Relaxed surfaces of CoPAs (P21/c)

Miller indices refer to the conventional cell with roughly a = 5.7 Å, b = 5.7 Å, c = 5.7 Å, beta = 113.5°. A slab's termination, or an adsorbate's site, needn't be the most stable one. Unless it was free, the lattice is the bulk crystal's, which may come from another functional.

A (100) slab (8 As, 8 Co and 8 P atoms), relaxed in r2SCAN:
24
Lattice="5.6781 0 0 0 5.7446 0 0 0 22.7779" pbc="T T F"
As 3.563 1.647 7.108
As 4.955 4.519 7.108
Co 0.003 2.461 7.717
Co 2.836 5.333 7.717
P 0.773 0.397 7.889
P 2.066 3.269 7.889
P 3.615 0.226 9.596
P 4.902 3.098 9.596
Co 5.634 1.029 9.903
Co 2.883 3.902 9.903
As 2.122 1.739 10.591
As 0.717 4.611 10.591
As 4.961 1.133 12.187
As 3.556 4.005 12.187
Co 2.795 1.843 12.874
Co 0.044 4.715 12.874
P 0.776 2.647 13.182
P 2.063 5.519 13.182
P 3.612 2.475 14.889
P 4.905 5.348 14.889
Co 2.842 0.412 15.061
Co 5.675 3.284 15.061
As 0.723 1.225 15.67
As 2.116 4.098 15.67

A (001) slab (8 As, 8 Co and 8 P atoms), relaxed in r2SCAN:
24
Lattice="5.6781 0 0 0 5.7135 0 0 0 23.0201" pbc="T T F"
As 2.093 0.007 7.2
P 0.797 2.826 7.342
Co 0.031 4.772 7.576
Co 2.737 2.076 7.859
P 3.646 4.088 7.896
As 4.937 1.22 7.996
As 0.75 4.486 9.712
P 2.074 1.543 9.811
Co 2.906 3.575 9.99
Co 0.054 0.899 10.417
P 4.913 2.921 10.59
As 3.558 0.003 10.782
As 2.12 3.316 12.238
P 0.765 0.398 12.43
Co 5.624 2.421 12.603
Co 2.772 5.458 13.03
P 3.604 1.777 13.209
As 4.928 4.548 13.308
As 0.741 2.099 15.024
P 2.032 4.945 15.124
Co 2.941 1.244 15.161
Co 5.647 4.262 15.445
P 4.881 0.494 15.678
As 3.585 3.313 15.82
